Relaxed point defects in Zr10N5CaSrBi2 (Imm2)

Each is one defect in a periodic cell, named by the atoms that it adds and removes. Nearby atoms may have rearranged, and its site needn't be the most stable one. Unless it was free, the lattice is the bulk crystal's, which may come from another functional.

One interstitial He atom (Bi8Ca4HeN20Sr4Zr40), relaxed in r2SCAN with the lattice free:
77
Lattice="-0.0001 9.1177 0.0001 9.0385 4.5587 0.0005 2.2589 -2.2795 -18.1051" pbc="T T T"
Zr 2.259 0.019 -17.939
Zr 2.259 4.577 -17.94
Zr 6.779 4.577 -17.94
Zr 6.781 9.136 -17.94
Zr 2.26 2.298 -15.828
Zr 6.781 2.298 -15.828
Zr 2.257 6.856 -15.828
Zr 6.779 6.856 -15.828
N 2.26 0.018 -15.726
N 2.26 4.577 -15.726
N 6.779 4.577 -15.726
N 6.779 9.136 -15.726
Zr 4.52 0.018 -15.579
Zr 4.519 4.577 -15.579
Zr 9.038 4.58 -15.575
Zr 9.038 9.133 -15.575
Zr 2.262 0.017 -13.525
Zr 2.262 4.578 -13.525
Zr 6.776 4.576 -13.525
Zr 6.776 9.137 -13.525
Zr 4.519 2.298 -13.366
Zr 9.038 2.298 -13.371
Zr 4.52 6.857 -13.366
Zr 9.038 6.857 -13.358
N 4.519 0.018 -13.219
N 4.519 4.577 -13.219
N 9.038 4.577 -13.215
N 9.039 9.135 -13.215
Bi 2.284 2.297 -11.104
Bi 6.777 2.297 -11.087
Bi 2.262 6.856 -11.088
Bi 6.754 6.856 -11.103
Ca 9.039 4.553 -10.753
Ca 9.039 9.16 -10.753
Ca 4.519 4.577 -10.723
Ca 4.519 9.136 -10.723
He 9.037 6.857 -9.011
Sr 2.264 2.298 -7.627
Sr 6.781 2.298 -7.649
Sr 2.26 6.857 -7.649
Sr 6.778 6.857 -7.627
Bi 9.04 4.545 -6.993
Bi 4.52 4.577 -7.036
Bi 4.52 9.136 -7.037
Bi 9.04 9.168 -6.993
N 2.261 2.298 -4.875
N 2.266 6.857 -4.864
N 6.779 6.857 -4.875
N 6.774 11.416 -4.864
Zr 4.521 2.297 -4.789
Zr 4.52 6.857 -4.789
Zr 9.04 6.857 -4.788
Zr 9.04 11.415 -4.777
Zr 2.264 4.58 -4.597
Zr 6.777 4.575 -4.597
Zr 2.263 9.133 -4.597
Zr 6.777 9.138 -4.597
Zr 2.262 2.298 -2.522
Zr 2.264 6.857 -2.516
Zr 6.779 6.857 -2.522
Zr 6.777 11.415 -2.516
N 2.261 4.577 -2.392
N 6.779 4.577 -2.393
N 2.261 9.136 -2.392
N 6.779 9.136 -2.392
Zr 4.52 4.577 -2.269
Zr 9.039 4.579 -2.27
Zr 4.52 9.136 -2.269
Zr 9.039 9.134 -2.27
Zr 2.261 4.576 -0.165
Zr 6.78 4.578 -0.166
Zr 2.26 9.137 -0.165
Zr 6.78 9.135 -0.165
N 0.001 0.019 -0.003
N 0.001 4.577 -0.003
N 4.52 4.577 -0.002
N 4.52 9.136 -0.002
